Relaxed structures: AlAs/AlP on Al0.9375Ga0.0625As0.3125P0.6875(001)

Each layer is strained to the substrate's lattice, and an alloy is one quasirandom cell.

Bulk AlAs, strained in its (001) plane (AlAs), relaxed in r2SCAN+rVV10:
{"group": "I-4m2", "cell": {"a": 3.907, "c": 5.8}, "sites": [["Al", "2a", 0, 0, 0], ["As", "2d", 0, 0.5, 0.75]]}

A superlattice of the two layers (12 Al, 6 As and 6 P atoms), relaxed in r2SCAN:
24
Lattice="3.9068 0 0 0 3.9068 0 0 0 33.6008" pbc="T T T"
Al 0 0 0.704
As 1.953 0 2.155
Al 1.953 1.953 3.605
As 0 1.953 5.057
Al 0 0 6.508
As 1.953 0 7.958
Al 1.953 1.953 9.408
As 0 1.953 10.857
Al 0 0 12.306
As 1.953 0 13.753
Al 1.953 1.953 15.2
As 0 1.953 16.649
Al 0 0 18.096
P 1.953 0 19.446
Al 1.953 1.953 20.795
P 0 1.953 22.143
Al 0 0 23.492
P 1.953 0 24.842
Al 1.953 1.953 26.192
P 0 1.953 27.543
Al 0 0 28.894
P 1.953 0 30.246
Al 1.953 1.953 31.599
P 0 1.953 32.95
